Relaxed crystal structures

Ag3Au2Cd (P-62m), relaxed in r2SCAN:
{"group": "P-62m", "cell": {"a": 5.063, "c": 4.799}, "sites": [["Ag", "3f", 0.3359, 0, 0], ["Au", "2d", "1/3", "2/3", 0.5], ["Cd", "1b", 0, 0, 0.5]]}

Au3Cd (I4/mmm), relaxed in r2SCAN:
{"group": "I4/mmm", "cell": {"a": 4.159, "c": 16.683}, "sites": [["Au", "4c", 0, 0.5, 0], ["Au", "4d", 0, 0.5, 0.25], ["Au", "4e", 0, 0, 0.3774], ["Cd", "4e", 0, 0, 0.127]]}

Ti6AgAu (Pm-3), relaxed in r2SCAN:
{"group": "Pm-3", "cell": {"a": 5.099}, "sites": [["Au", "1a", 0, 0, 0], ["Ag", "1b", 0.5, 0.5, 0.5], ["Ti", "6f", 0.2483, 0, 0.5]]}

Ti6AgAu (P4/mmm), no spin, relaxed in r2SCAN:
{"group": "P4/mmm", "cell": {"a": 4.552, "c": 6.405}, "sites": [["Au", "1a", 0, 0, 0], ["Ag", "1d", 0.5, 0.5, 0.5], ["Ti", "1c", 0.5, 0.5, 0], ["Ti", "1b", 0, 0, 0.5], ["Ti", "4i", 0, 0.5, 0.2482]]}

Nb4AuCd (Cmmm), relaxed in r2SCAN:
{"group": "Cmmm", "cell": {"a": 4.422, "b": 14.056, "c": 3.501}, "sites": [["Au", "2a", 0, 0, 0], ["Cd", "2c", 0.5, 0, 0.5], ["Nb", "4i", 0, 0.3283, 0], ["Nb", "4j", 0, 0.1674, 0.5]]}

Nb6AuCd (R-3m), no spin, relaxed in r2SCAN:
{"group": "R-3m", "cell": {"a": 9.572, "c": 5.441}, "sites": [["Au", "3a", 0, 0, 0], ["Cd", "3b", 0, 0, 0.5], ["Nb", "9e", 0.5, 0, 0], ["Nb", "9d", 0.5, 0, 0.5]]}

Pd6AuCd (P-6m2), relaxed in r2SCAN:
{"group": "P-6m2", "cell": {"a": 5.588, "c": 4.654}, "sites": [["Au", "1c", "1/3", "2/3", 0], ["Cd", "1f", "2/3", "1/3", 0.5], ["Pd", "3j", 0.835, 0.165, 0], ["Pd", "3k", 0.1662, 0.8338, 0.5]]}

Au3Cd (Pm-3n), no spin, relaxed in r2SCAN:
{"group": "Pm-3n", "cell": {"a": 5.312}, "sites": [["Cd", "2a", 0, 0, 0], ["Au", "6c", 0.25, 0, 0.5]]}

Zr6AgAu (Pm-3), relaxed in r2SCAN:
{"group": "Pm-3", "cell": {"a": 5.529}, "sites": [["Au", "1a", 0, 0, 0], ["Ag", "1b", 0.5, 0.5, 0.5], ["Zr", "6f", 0.2482, 0, 0.5]]}

Ti2AgAu (Pmm2), no spin, relaxed in r2SCAN:
{"group": "Pmm2", "cell": {"a": 4.714, "b": 2.82, "c": 5.013}, "sites": [["Au", "1b", 0, 0.5, 0.82], ["Ag", "1d", 0.5, 0.5, 0.1725], ["Ti", "1a", 0, 0, 0.3125], ["Ti", "1c", 0.5, 0, 0.6821]]}

Au7Cd (P-6m2), relaxed in r2SCAN:
{"group": "P-6m2", "cell": {"a": 5.822, "c": 4.843}, "sites": [["Au", "1c", "1/3", "2/3", 0], ["Cd", "1f", "2/3", "1/3", 0.5], ["Au", "3j", 0.8336, 0.1664, 0], ["Au", "3k", 0.1667, 0.8333, 0.5]]}
